Relaxed structures from a DFT study of the Al adatom on Al-terminated D513 Ni2Al3(0001)

They can include metastable forms and reference structures, such as a clean host or a free molecule. Learned potentials proposed many of the starting structures, and made any amorphous part.

The clean face (6 Al and 4 Ni atoms), relaxed in r2SCAN with the first 4 atoms held:
10
Lattice="4.006 0 0 2.003 3.4693 0 0 0 23" pbc="T T F"
Al 2.003 1.156 6.5
Ni 4.006 2.313 7.5
Al 0 0 8.211
Ni 2.003 1.156 8.923
Al 4.006 2.313 9.896
Al 2.003 1.156 11.369
Ni 4.006 2.313 12.31
Al 0 0 13.121
Ni 2.003 1.156 13.792
Al 4.006 2.313 14.689

A slab (54 Al and 36 Ni atoms), relaxed in r2SCAN with the first 36 atoms held:
90
Lattice="-6.009 10.4079 0 -12.018 0 0 0 0 23" pbc="T T F"
Al -10.015 1.156 6.5
Al -6.009 1.156 6.5
Al -2.003 1.156 6.5
Al -12.018 4.626 6.5
Al -8.012 4.626 6.5
Al -4.006 4.626 6.5
Al -14.021 8.095 6.5
Al -10.015 8.095 6.5
Al -6.009 8.095 6.5
Ni -12.018 2.313 7.5
Ni -8.012 2.313 7.5
Ni -4.006 2.313 7.5
Ni -14.021 5.782 7.5
Ni -10.015 5.782 7.5
Ni -6.009 5.782 7.5
Ni -16.024 9.252 7.5
Ni -12.018 9.252 7.5
Ni -8.012 9.252 7.5
Al -8.012 0 8.211
Al -4.006 0 8.211
Al 0 0 8.211
Al -10.015 3.469 8.211
Al -6.009 3.469 8.211
Al -2.003 3.469 8.211
Al -12.018 6.939 8.211
Al -8.012 6.939 8.211
Al -4.006 6.939 8.211
Ni -10.015 1.156 8.923
Ni -6.009 1.156 8.923
Ni -2.003 1.156 8.923
Ni -12.018 4.626 8.923
Ni -8.012 4.626 8.923
Ni -4.006 4.626 8.923
Ni -14.021 8.095 8.923
Ni -10.015 8.095 8.923
Ni -6.009 8.095 8.923
Al -12.018 2.313 9.894
Al -8.012 2.313 9.894
Al -4.006 2.313 9.894
Al -14.021 5.782 9.894
Al -10.015 5.782 9.894
Al -6.009 5.782 9.894
Al -16.024 9.252 9.894
Al -12.018 9.252 9.894
Al -8.012 9.252 9.894
Al -10.015 1.156 11.37
Al -6.009 1.156 11.37
Al -2.003 1.156 11.37
Al -12.018 4.626 11.37
Al -8.012 4.626 11.37
Al -4.006 4.626 11.37
Al -14.021 8.095 11.37
Al -10.015 8.095 11.37
Al -6.009 8.095 11.37
Ni -12.018 2.313 12.307
Ni -8.012 2.313 12.307
Ni -4.006 2.313 12.307
Ni -14.021 5.782 12.307
Ni -10.015 5.782 12.307
Ni -6.009 5.782 12.307
Ni -16.024 9.252 12.307
Ni -12.018 9.252 12.307
Ni -8.012 9.252 12.307
Al -8.012 0 13.114
Al -4.006 0 13.114
Al 0 0 13.114
Al -10.015 3.469 13.114
Al -6.009 3.469 13.114
Al -2.003 3.469 13.114
Al -12.018 6.939 13.114
Al -8.012 6.939 13.114
Al -4.006 6.939 13.114
Ni -10.015 1.156 13.792
Ni -6.009 1.156 13.792
Ni -2.003 1.156 13.792
Ni -12.018 4.626 13.792
Ni -8.012 4.626 13.792
Ni -4.006 4.626 13.792
Ni -14.021 8.095 13.792
Ni -10.015 8.095 13.792
Ni -6.009 8.095 13.792
Al -12.018 2.313 14.688
Al -8.012 2.313 14.688
Al -4.006 2.313 14.688
Al -14.021 5.782 14.688
Al -10.015 5.782 14.688
Al -6.009 5.782 14.688
Al -16.024 9.252 14.688
Al -12.018 9.252 14.688
Al -8.012 9.252 14.688

A slab (55 Al and 36 Ni atoms), relaxed in r2SCAN with the first 36 atoms held:
91
Lattice="-6.009 10.4079 0 -12.018 0 0 0 0 23" pbc="T T F"
Al -10.015 1.156 6.5
Al -6.009 1.156 6.5
Al -2.003 1.156 6.5
Al -12.018 4.626 6.5
Al -8.012 4.626 6.5
Al -4.006 4.626 6.5
Al -14.021 8.095 6.5
Al -10.015 8.095 6.5
Al -6.009 8.095 6.5
Ni -12.018 2.313 7.5
Ni -8.012 2.313 7.5
Ni -4.006 2.313 7.5
Ni -14.021 5.782 7.5
Ni -10.015 5.782 7.5
Ni -6.009 5.782 7.5
Ni -16.024 9.252 7.5
Ni -12.018 9.252 7.5
Ni -8.012 9.252 7.5
Al -8.012 0 8.211
Al -4.006 0 8.211
Al 0 0 8.211
Al -10.015 3.469 8.211
Al -6.009 3.469 8.211
Al -2.003 3.469 8.211
Al -12.018 6.939 8.211
Al -8.012 6.939 8.211
Al -4.006 6.939 8.211
Ni -10.015 1.156 8.923
Ni -6.009 1.156 8.923
Ni -2.003 1.156 8.923
Ni -12.018 4.626 8.923
Ni -8.012 4.626 8.923
Ni -4.006 4.626 8.923
Ni -14.021 8.095 8.923
Ni -10.015 8.095 8.923
Ni -6.009 8.095 8.923
Al -12.02 2.314 9.889
Al -8.012 2.296 9.901
Al -4.004 2.314 9.889
Al -14.021 5.78 9.889
Al -10.014 5.783 9.89
Al -6.01 5.783 9.89
Al -16.01 9.26 9.901
Al -12.032 9.26 9.901
Al -8.012 9.25 9.89
Al -2.003 1.143 11.371
Al -10.063 1.184 11.368
Al -5.961 1.184 11.368
Al -12.006 4.633 11.371
Al -8.012 4.624 11.355
Al -4.018 4.633 11.371
Al -14.021 8.04 11.368
Al -10.016 8.096 11.355
Al -6.008 8.096 11.355
Ni -12.024 2.317 12.316
Ni -8.012 2.327 12.334
Ni -3.999 2.317 12.316
Ni -14.021 5.775 12.316
Ni -10.015 5.782 12.306
Ni -6.008 5.782 12.306
Ni -16.036 9.245 12.334
Ni -12.006 9.245 12.334
Ni -8.012 9.252 12.306
Al -8.012 0 12.674
Al -12.012 0.011 13.106
Al -4.012 0.011 13.106
Al -10.021 3.459 13.106
Al -6.003 3.459 13.106
Al -2.003 3.469 13.129
Al -16.012 6.939 13.106
Al -12.03 6.939 13.106
Al -8.012 6.939 13.071
Ni -2.003 1.156 13.802
Ni -12.017 4.626 13.802
Ni -4.007 4.626 13.802
Ni -8.012 4.658 13.775
Ni -9.987 8.079 13.775
Ni -6.037 8.079 13.775
Ni -9.908 1.095 13.881
Ni -6.117 1.095 13.882
Ni -14.021 8.219 13.881
Al -12.028 2.319 14.682
Al -3.996 2.319 14.682
Al -8.012 2.527 14.738
Al -14.021 5.771 14.682
Al -10.014 5.783 14.674
Al -6.01 5.783 14.674
Al -16.21 9.144 14.738
Al -11.832 9.144 14.738
Al -8.012 9.251 14.674
Al -8.012 0 15.329

A slab (55 Al and 36 Ni atoms), relaxed in r2SCAN with the first 36 atoms held:
91
Lattice="-6.009 10.4079 0 -12.018 0 0 0 0 23" pbc="T T F"
Al -10.015 1.156 6.5
Al -6.009 1.156 6.5
Al -2.003 1.156 6.5
Al -12.018 4.626 6.5
Al -8.012 4.626 6.5
Al -4.006 4.626 6.5
Al -14.021 8.095 6.5
Al -10.015 8.095 6.5
Al -6.009 8.095 6.5
Ni -12.018 2.313 7.5
Ni -8.012 2.313 7.5
Ni -4.006 2.313 7.5
Ni -14.021 5.782 7.5
Ni -10.015 5.782 7.5
Ni -6.009 5.782 7.5
Ni -16.024 9.252 7.5
Ni -12.018 9.252 7.5
Ni -8.012 9.252 7.5
Al -8.012 0 8.211
Al -4.006 0 8.211
Al 0 0 8.211
Al -10.015 3.469 8.211
Al -6.009 3.469 8.211
Al -2.003 3.469 8.211
Al -12.018 6.939 8.211
Al -8.012 6.939 8.211
Al -4.006 6.939 8.211
Ni -10.015 1.156 8.923
Ni -6.009 1.156 8.923
Ni -2.003 1.156 8.923
Ni -12.018 4.626 8.923
Ni -8.012 4.626 8.923
Ni -4.006 4.626 8.923
Ni -14.021 8.095 8.923
Ni -10.015 8.095 8.923
Ni -6.009 8.095 8.923
Al -12.014 2.311 9.9
Al -8.015 2.311 9.899
Al -4.006 2.308 9.891
Al -14.017 5.785 9.891
Al -10.015 5.78 9.894
Al -6.013 5.785 9.891
Al -16.024 9.255 9.9
Al -12.02 9.253 9.894
Al -8.01 9.253 9.894
Al -10.015 1.157 11.332
Al -6.013 1.153 11.37
Al -1.998 1.153 11.37
Al -12.013 4.624 11.37
Al -8.017 4.624 11.37
Al -4.006 4.625 11.366
Al -14.02 8.1 11.37
Al -10.014 8.095 11.372
Al -6.01 8.101 11.37
Ni -8.019 2.309 12.347
Ni -4.006 2.314 12.299
Ni -14.022 5.781 12.298
Ni -10.015 5.785 12.31
Ni -6.008 5.781 12.299
Ni -12.016 9.25 12.31
Ni -8.013 9.251 12.311
Ni -12.011 2.309 12.351
Ni -16.024 9.26 12.351
Al -4.006 0.002 13.112
Al -0.002 -0.001 13.13
Al -10.015 3.473 13.123
Al -6.01 3.469 13.1
Al -2.003 3.469 13.099
Al -12.019 6.938 13.111
Al -8.011 6.938 13.112
Al -4.006 6.939 13.099
Al -14.018 10.405 13.124
Ni -10.012 1.158 13.733
Ni -6.005 1.155 13.787
Ni -2.007 1.155 13.787
Ni -12.019 4.631 13.786
Ni -8.011 4.63 13.787
Ni -4.006 4.626 13.789
Ni -14.017 8.091 13.786
Ni -10.015 8.095 13.801
Ni -6.012 8.092 13.787
Al -4.006 2.318 14.678
Al -14.025 5.78 14.677
Al -10.015 5.784 14.689
Al -6.005 5.78 14.678
Al -12.017 9.25 14.688
Al -8.014 9.25 14.689
Al -12.107 2.368 14.79
Al -7.93 2.361 14.783
Al -16.021 9.146 14.79
Al -10.037 1.142 16.061
